Relaxed structures: In0.5625Al0.4375As0.875Sb0.125/In0.5Ga0.5As on InP(001)

Each layer is strained to the substrate's lattice, and an alloy is one quasirandom cell.

A superlattice of the two layers (Al9As45Ga12In27Sb3), relaxed in r2SCAN:
96
Lattice="8.3226 0 0 0 8.3226 0 0 0 35.6183" pbc="T T T"
In 0.041 4.188 0.703
In 8.285 8.275 0.749
In 4.127 4.192 0.771
Al 4.189 8.281 0.767
As 2.168 8.289 2.163
As 2.061 4.176 2.341
As 6.145 8.213 2.278
Sb 6.27 4.244 2.474
In 2.077 2.012 3.803
In 6.249 1.918 3.922
In 2.087 6.299 3.856
Al 6.232 6.404 3.924
As 4.131 1.964 5.416
As 4.253 6.368 5.357
As 8.229 6.384 5.352
As 0.033 1.967 5.458
In 4.197 4.171 6.803
Al 4.178 8.319 6.837
In 8.281 4.206 6.861
Al 8.309 8.302 6.872
As 2.101 8.228 8.151
As 6.223 0.021 8.258
As 2.113 4.245 8.358
As 6.201 4.142 8.473
In 2.094 2.001 9.746
Al 2.204 6.311 9.656
Al 6.128 6.301 9.678
Al 6.218 2.019 9.762
Sb 0.017 6.281 11.079
As 4.154 6.4 11.147
As 4.259 1.935 11.246
As 8.217 2.017 11.175
In 4.127 4.19 12.579
In 0.047 4.09 12.723
Al 4.184 8.303 12.752
In 8.282 0.037 12.868
As 2.204 0.035 14.215
As 2.135 4.129 14.246
As 6.103 8.224 14.33
Sb 6.195 4.257 14.373
In 2.117 6.249 15.767
In 6.184 1.988 15.902
In 2.156 2.079 15.857
Al 6.199 6.352 15.91
As 8.254 6.214 17.245
As 0.009 2.141 17.366
As 4.221 6.273 17.367
As 4.167 2.06 17.531
Ga 8.284 4.212 18.691
Ga 4.188 4.21 18.761
Ga 4.169 8.279 18.824
In 8.317 8.298 18.838
As 2.062 4.2 20.035
As 6.25 4.253 20.145
As 2.195 8.308 20.238
As 6.13 8.23 20.295
In 6.207 2.125 21.701
In 2.121 2.154 21.675
In 2.109 6.187 21.726
Ga 6.204 6.196 21.67
As 8.198 6.234 23.09
As 0.01 2.08 23.198
As 4.279 6.128 23.204
As 4.158 2.199 23.316
Ga 4.208 4.2 24.718
In 8.286 4.193 24.71
In 4.198 8.291 24.708
In 8.28 8.282 24.708
As 2.189 4.267 26.109
As 6.141 4.161 26.225
As 2.077 8.212 26.229
As 6.241 0.006 26.344
In 2.116 2.118 27.621
Ga 6.207 2.125 27.64
Ga 2.12 6.197 27.613
Ga 6.214 6.203 27.623
As 0.004 6.119 28.923
As 8.218 2.207 29.029
As 4.169 6.23 29.024
As 4.269 2.084 29.133
Ga 4.19 4.193 30.443
Ga 4.211 8.283 30.423
In 8.282 8.291 30.389
Ga 8.285 4.2 30.46
As 2.179 0.008 31.759
As 2.094 4.154 31.76
As 6.217 4.271 31.874
As 6.153 8.214 31.913
In 2.135 2.065 33.346
In 2.12 6.256 33.313
In 6.196 2.088 33.351
Ga 6.194 6.238 33.367
As 8.239 6.246 34.722
As 0.005 2.061 34.839
As 4.237 6.327 34.87
As 4.167 1.983 34.992
